Relaxed crystal structures

Sr5Ir6O18 (Im-3), relaxed in r2SCAN:
{"group": "Im-3", "cell": {"a": 9.296}, "sites": [["Sr", "2a", 0, 0, 0], ["Sr", "8c", 0.25, 0.25, 0.25], ["Ir", "12e", 0.1557, 0, 0.5], ["O", "12d", 0.3464, 0, 0], ["O", "24g", 0, 0.3359, 0.2896]]}

Sr2PtGa (R3m), relaxed in r2SCAN:
{"group": "R3m", "cell": {"a": 4.406, "c": 24.272}, "sites": [["Sr", "3a", 0, 0, 0], ["Sr", "3a", 0, 0, 0.1666], ["Pt", "3a", 0, 0, 0.4165], ["Ga", "3a", 0, 0, 0.75]]}

Sr2PtGa (Amm2), relaxed in r2SCAN:
{"group": "Amm2", "cell": {"a": 4.417, "b": 4.668, "c": 11.247}, "sites": [["Sr", "2a", 0, 0, 0.138], ["Sr", "2b", 0.5, 0, 0.8498], ["Pt", "2a", 0, 0, 0.439], ["Ga", "2b", 0.5, 0, 0.5447]]}

SrIr4B4 (P42/n), relaxed in r2SCAN:
{"group": "P4_2/n", "origin": 2, "cell": {"a": 7.701, "c": 3.95}, "sites": [["Sr", "2a", 0.25, 0.25, 0.25], ["Ir", "8g", 0.0958, 0.6391, 0.146], ["B", "8g", 0.0291, 0.9077, 0.145]]}

SrIrAs2 (Cmcm), relaxed in r2SCAN:
{"group": "Cmcm", "cell": {"a": 4.457, "b": 16.787, "c": 4.58}, "sites": [["Sr", "4c", 0, 0.1057, 0.25], ["Ir", "4c", 0, 0.313, 0.25], ["As", "4c", 0, 0.4578, 0.25], ["As", "4c", 0, 0.7467, 0.25]]}

Sr2Au5Zn5 (Pmmm), relaxed in r2SCAN:
{"group": "Pmmm", "cell": {"a": 4.36, "b": 5.491, "c": 9.885}, "sites": [["Sr", "1a", 0, 0, 0], ["Sr", "1g", 0, 0.5, 0.5], ["Au", "1d", 0.5, 0, 0.5], ["Au", "2q", 0, 0, 0.3169], ["Au", "2r", 0, 0.5, 0.1671], ["Zn", "1f", 0.5, 0.5, 0], ["Zn", "4v", 0.5, 0.2501, 0.2481]]}

Sr2Au5Zn5 (Cmmm), relaxed in r2SCAN:
{"group": "Cmmm", "cell": {"a": 5.887, "b": 9.737, "c": 8.258}, "sites": [["Sr", "4k", 0, 0, 0.2485], ["Zn", "8n", 0, 0.3381, 0.2531], ["Au", "2b", 0.5, 0, 0], ["Au", "4e", 0.25, 0.25, 0], ["Zn", "2c", 0.5, 0, 0.5], ["Au", "4f", 0.25, 0.25, 0.5]]}

LiSrCd4 (P6/mmm), relaxed in r2SCAN:
{"group": "P6/mmm", "cell": {"a": 4.883, "c": 7.435}, "sites": [["Li", "1a", 0, 0, 0], ["Sr", "1b", 0, 0, 0.5], ["Cd", "4h", "1/3", "2/3", 0.2]]}

LiSrCd4 (P-6m2), relaxed in r2SCAN:
{"group": "P-6m2", "cell": {"a": 5.977, "c": 4.71}, "sites": [["Sr", "1a", 0, 0, 0], ["Li", "1c", "1/3", "2/3", 0], ["Cd", "1e", "2/3", "1/3", 0], ["Cd", "3k", 0.4972, 0.5028, 0.5]]}

NaLi3Sr2Cd12 (P-6m2), relaxed in r2SCAN:
{"group": "P-6m2", "cell": {"a": 5.928, "c": 14.232}, "sites": [["Na", "1a", 0, 0, 0], ["Sr", "2g", 0, 0, 0.3346], ["Li", "1c", "1/3", "2/3", 0], ["Li", "2h", "1/3", "2/3", 0.3337], ["Cd", "1e", "2/3", "1/3", 0], ["Cd", "2i", "2/3", "1/3", 0.3334], ["Cd", "6n", 0.4978, 0.5022, 0.1663], ["Cd", "3k", 0.4974, 0.5026, 0.5]]}
